Relaxed crystal structures

Mn11Sb8 (Pnma), relaxed in r2SCAN:
{"group": "Pnma", "cell": {"a": 15.197, "b": 5.706, "c": 17.447}, "sites": [["Mn", "4c", 0.0366, 0.25, 0.0948], ["Mn", "4c", 0.0887, 0.25, 0.5249], ["Mn", "4c", 0.1925, 0.25, 0.2647], ["Mn", "4c", 0.226, 0.25, 0.9737], ["Mn", "4c", 0.3428, 0.25, 0.1682], ["Mn", "4c", 0.382, 0.25, 0.4876], ["Mn", "4c", 0.4434, 0.25, 0.7169], ["Mn", "8d", 0.0474, 0.0005, 0.3837], ["Mn", "8d", 0.1414, 0.5085, 0.8209], ["Sb", "4c", 0.0055, 0.25, 0.2486], ["Sb", "4c", 0.0451, 0.25, 0.9293], ["Sb", "4c", 0.1018, 0.25, 0.6859], ["Sb", "4c", 0.2245, 0.25, 0.4201], ["Sb", "4c", 0.3041, 0.25, 0.8231], ["Sb", "4c", 0.4127, 0.25, 0.022], ["Sb", "8d", 0.1912, 0.5052, 0.1191]]}
